Relaxed surfaces of NdCThN (P4/nmm)

Miller indices refer to the conventional cell with roughly a = 3.7 Å, c = 10.5 Å. A slab's termination, or an adsorbate's site, needn't be the most stable one. Unless it was free, the lattice is the bulk crystal's, which may come from another functional.

A (001) slab (2 C, 2 N, 2 Nd and 2 Th atoms), relaxed in r2SCAN:
8
Lattice="3.7124 0 0 0 3.7124 0 0 0 23.6852" pbc="T T F"
Nd 2.784 2.784 7.88
N 0.928 0.928 8.069
C 2.784 2.784 10.339
Th 0.928 0.928 10.41
C 0.928 0.928 13.346
Th 2.784 2.784 13.276
N 2.784 2.784 15.616
Nd 0.928 0.928 15.806

A (110) slab (8 C, 8 N, 8 Nd and 8 Th atoms), relaxed in r2SCAN:
32
Lattice="5.2502 0 0 0 10.5551 0 0 0 23.4953" pbc="T T F"
Th 2.625 3.883 7.798
Th 0 6.673 7.798
Nd 0 1.281 7.924
Nd 2.625 9.274 7.924
N 2.625 1.406 8.007
C 0 3.937 7.97
C 2.625 6.618 7.97
N 0 9.149 8.007
N 0 1.33 10.336
C 2.625 3.957 10.298
C 0 6.598 10.298
N 2.625 9.225 10.336
Nd 2.625 1.281 10.418
Th 0 3.913 10.409
Th 2.625 6.643 10.409
Nd 0 9.274 10.418
Nd 0 1.281 13.077
Th 2.625 3.913 13.086
Th 0 6.643 13.086
Nd 2.625 9.274 13.077
N 2.625 1.33 13.159
C 0 3.957 13.198
C 2.625 6.598 13.198
N 0 9.225 13.159
N 0 1.406 15.488
C 2.625 3.937 15.525
C 0 6.618 15.525
N 2.625 9.149 15.488
Nd 2.625 1.281 15.572
Nd 0 9.274 15.572
Th 0 3.883 15.697
Th 2.625 6.673 15.697

A (111) slab (10 C, 10 N, 10 Nd and 10 Th atoms), relaxed in r2SCAN:
40
Lattice="5.2502 0 0 2.6251 10.8767 0 0 0 27.7565" pbc="T T F"
Nd 5.25 1.148 7.902
N 2.625 1.35 8.064
Th 2.625 3.564 8.416
C 5.25 3.469 8.607
Th 5.25 6.198 9.154
C 2.625 6.098 9.31
N 5.25 8.454 9.908
Nd 2.625 8.608 9.888
N 5.25 0.317 10.124
Nd 2.625 0.256 10.192
C 2.625 2.91 11.004
Th 5.25 2.874 10.997
C 5.25 5.453 11.55
Th 2.625 5.482 11.672
N 2.625 8.053 12.259
Nd 5.25 8.082 12.314
Nd 2.625 10.523 12.918
N 5.25 10.625 12.928
Th 2.625 2.14 13.482
C 5.25 2.18 13.512
C 2.625 4.895 14.245
Th 5.25 4.935 14.274
N 5.25 7.327 14.828
Nd 2.625 7.429 14.839
Nd 5.25 9.87 15.442
N 2.625 9.899 15.497
Th 5.25 1.593 16.085
C 2.625 1.622 16.207
Th 2.625 4.201 16.76
C 5.25 4.165 16.752
N 2.625 6.759 17.633
Nd 5.25 6.82 17.564
N 5.25 9.498 17.849
Nd 2.625 9.344 17.869
C 5.25 0.977 18.446
Th 2.625 0.877 18.603
C 2.625 3.606 19.15
Th 5.25 3.511 19.34
N 5.25 5.725 19.692
Nd 2.625 5.927 19.854

A (210) slab (14 C, 14 N, 14 Nd and 14 Th atoms), relaxed in r2SCAN:
56
Lattice="8.3012 0 0 0 10.5551 0 0 0 26.4116" pbc="T T F"
Th 1.527 6.738 7.81
Nd 1.547 1.321 7.873
C 1.625 3.819 7.989
N 1.584 9.008 8.08
Th 3.862 3.937 8.625
N 3.713 1.327 8.799
C 3.714 6.597 8.77
Nd 3.796 9.315 8.81
Th 6.2 6.72 9.468
Nd 6.172 1.28 9.578
C 6.147 3.855 9.649
N 6.189 9.109 9.714
N 0.465 1.321 10
C 0.466 6.572 9.955
Th 0.41 3.92 10.07
Nd 0.41 9.287 10.15
Nd 2.894 1.298 11.138
C 2.916 3.96 11.139
Th 2.899 6.65 11.138
N 2.933 9.241 11.174
N 5.466 1.327 11.848
C 5.494 6.588 11.784
Th 5.429 3.912 11.941
Nd 5.445 9.278 11.987
Nd 7.898 1.263 12.858
C 7.893 3.966 12.884
Th 7.899 6.661 12.863
N 7.918 9.206 12.873
N 2.043 1.349 13.538
Th 2.062 3.894 13.548
C 2.069 6.589 13.527
Nd 2.063 9.292 13.553
Nd 4.517 1.278 14.425
Th 4.533 6.643 14.471
C 4.467 3.967 14.627
N 4.495 9.228 14.564
N 7.029 1.314 15.237
Th 7.062 3.905 15.274
C 7.046 6.595 15.273
Nd 7.068 9.257 15.274
Nd 1.25 1.268 16.261
Th 1.25 6.636 16.342
N 1.196 9.234 16.411
C 1.195 3.983 16.456
N 3.772 1.446 16.697
C 3.814 6.7 16.763
Nd 3.79 9.275 16.834
Th 3.762 3.835 16.944
Nd 6.166 1.24 17.602
C 6.248 3.958 17.642
N 6.248 9.228 17.613
Th 6.1 6.619 17.787
N 0.076 1.547 18.332
C 0.036 6.736 18.422
Nd 0.113 9.234 18.538
Th 0.133 3.817 18.601
